Relaxed point defects in Ag2HgSnSe3S (Cm)

Each is one defect in a periodic cell, named by the atoms that it adds and removes. Nearby atoms may have rearranged, and its site needn't be the most stable one. Unless it was free, the lattice is the bulk crystal's, which may come from another functional.

One interstitial H atom (Ag12HHg6S6Se18Sn6, charge +1), loosely relaxed in r2SCAN+rVV10:
49
Lattice="4.1238 8.426 -6.0805 4.1979 8.426 6.0722 8.3217 -8.426 -0.0083" pbc="T T T"
H 4.015 7.341 -4.963
S 8.305 4.22 -4.535
S 12.461 0.12 -4.37
Hg 10.558 4.227 -3.158
Sn 6.344 4.235 -3.119
Sn 10.324 0.015 -3.045
Hg 6.707 8.359 -2.927
Se 6.246 -2.159 -1.612
Se 10.302 -2.053 -1.59
Se 2.059 2.004 -1.561
Se 10.343 2.075 -1.577
Se 6.176 2.173 -1.64
Se 14.378 6.24 -1.648
Se 10.358 6.408 -1.624
Se 10.285 10.492 -1.585
Se 6.158 10.614 -1.62
Se 6.221 6.227 -1.51
Ag 8.389 14.318 -0.738
Ag 8.219 -6.55 -0.085
Ag 12.344 10.774 -0.056
Ag 8.196 2.007 -0.015
Ag 12.399 2.253 0.004
Ag 4.122 2.42 -0.017
Ag 4.031 6.17 -0.034
Ag 8.309 6.599 0.038
Ag 8.165 10.69 0.047
Ag 8.237 -1.917 0.067
Ag 12.327 6.209 0.081
Ag 4.273 -2.193 0.156
Se 8.485 -4.264 1.259
Se 4.424 0.127 1.323
Se 8.546 4.281 1.282
Se 4.367 8.417 1.328
Se 12.651 8.504 1.296
S 8.323 8.617 1.446
Se 8.468 12.883 1.431
S 8.354 0.069 1.514
S 12.472 4.207 1.508
S 4.175 4.295 1.572
Hg 10.601 0.004 2.912
Sn 2.147 4.204 2.895
Hg 6.466 4.153 2.893
Sn 10.507 4.214 2.941
Sn 6.387 8.444 2.904
Hg 10.498 8.394 2.87
Sn 6.413 0.038 2.955
Hg 6.305 12.573 2.962
Se 6.547 6.4 4.424
Se 10.345 2.169 4.463

One interstitial H atom (Ag12HHg6S6Se18Sn6, charge -1), loosely relaxed in r2SCAN+rVV10:
49
Lattice="4.1238 8.426 -6.0805 4.1979 8.426 6.0722 8.3217 -8.426 -0.0083" pbc="T T T"
S 8.195 4.225 -4.568
S 4.186 8.411 -4.463
Hg 10.519 4.114 -3.312
Hg 6.466 -0.045 -3.058
Sn 10.546 -0.014 -3.069
Sn 6.243 4.201 -3.122
Hg 6.455 8.423 -3.079
Hg 2.122 4.077 -2.985
Se 10.392 6.322 -1.783
Se 10.331 10.519 -1.743
Se 10.335 -2.055 -1.575
Se 1.832 1.934 -1.571
Se 10.344 2.07 -1.604
Se 6.119 2.162 -1.579
Se 6.08 6.238 -1.566
Se 14.439 6.233 -1.598
Se 6.119 -2.191 -1.533
Se 6.111 10.594 -1.549
Ag 8.253 6.293 -0.202
Ag 3.883 -2.271 -0.063
Ag 3.902 2.274 -0.099
Ag 8.225 10.531 -0.053
Ag 8.086 -6.587 0.027
Ag 8.221 -1.956 0.008
Ag 8.214 1.979 -0.033
Ag 12.315 6.217 -0.011
Ag 12.276 10.676 -0.007
Ag 8.117 14.942 0.047
Ag 12.332 2.286 0.098
Ag 4.004 6.179 0.136
H 10.301 8.407 0.147
S 9.148 8.398 0.881
Se 8.553 -4.26 1.264
Se 4.306 0.003 1.275
Se 8.47 4.215 1.355
Se 4.278 8.449 1.377
Se 12.797 8.452 1.367
Se 8.392 12.676 1.405
S 8.311 0.021 1.48
S 4.132 4.14 1.536
S 12.434 4.292 1.548
Sn 6.6 8.437 2.747
Sn 6.326 0.014 2.858
Hg 10.548 -0.005 2.93
Sn 2.173 4.193 2.962
Sn 10.471 4.222 2.961
Hg 6.372 4.407 2.979
Se 10.281 2.186 4.488
Se 6.04 6.48 4.486

One interstitial H atom (Ag12HHg6S6Se18Sn6, atomic moments summing to 0.7 μB), loosely relaxed in r2SCAN+rVV10:
49
Lattice="4.1238 8.426 -6.0805 4.1979 8.426 6.0722 8.3217 -8.426 -0.0083" pbc="T T T"
H 4.168 7.37 -4.96
S 8.287 4.218 -4.524
S 4.295 8.591 -4.42
Sn 6.328 4.239 -3.112
Hg 10.557 4.195 -3.139
Sn 10.369 -0.007 -3.038
Hg 6.666 8.378 -2.995
Se 6.208 -2.138 -1.628
Se 2.075 2.031 -1.577
Se 6.15 2.181 -1.639
Se 14.359 6.251 -1.644
Se 10.342 6.399 -1.635
Se 10.312 10.524 -1.594
Se 6.187 10.617 -1.613
Se 10.282 -2.117 -1.491
Se 10.306 2.112 -1.54
Se 6.25 6.241 -1.519
Ag 8.368 14.338 -0.72
Ag 8.225 -6.524 -0.123
Ag 8.166 1.971 -0.021
Ag 12.401 2.239 -0.046
Ag 4.11 2.4 0.008
Ag 4.074 6.172 -0.041
Ag 8.21 10.66 0.031
Ag 12.347 10.741 -0.009
Ag 8.176 -1.91 0.061
Ag 12.306 6.178 0.076
Ag 8.326 6.555 0.066
Ag 4.258 -2.211 0.154
Se 8.459 -4.255 1.262
Se 4.464 0.112 1.318
Se 8.573 4.242 1.284
Se 4.346 8.423 1.33
Se 12.601 8.47 1.285
S 8.28 8.595 1.439
Se 8.463 12.859 1.426
S 8.344 0.057 1.525
S 12.495 4.176 1.502
S 4.163 4.293 1.579
Hg 10.487 8.418 2.829
Hg 10.583 0.019 2.907
Sn 2.126 4.209 2.899
Hg 6.463 4.193 2.865
Sn 10.531 4.225 2.942
Sn 6.361 8.457 2.914
Sn 6.413 0.049 2.986
Hg 6.299 12.642 2.987
Se 6.53 6.415 4.435
Se 10.327 2.18 4.471
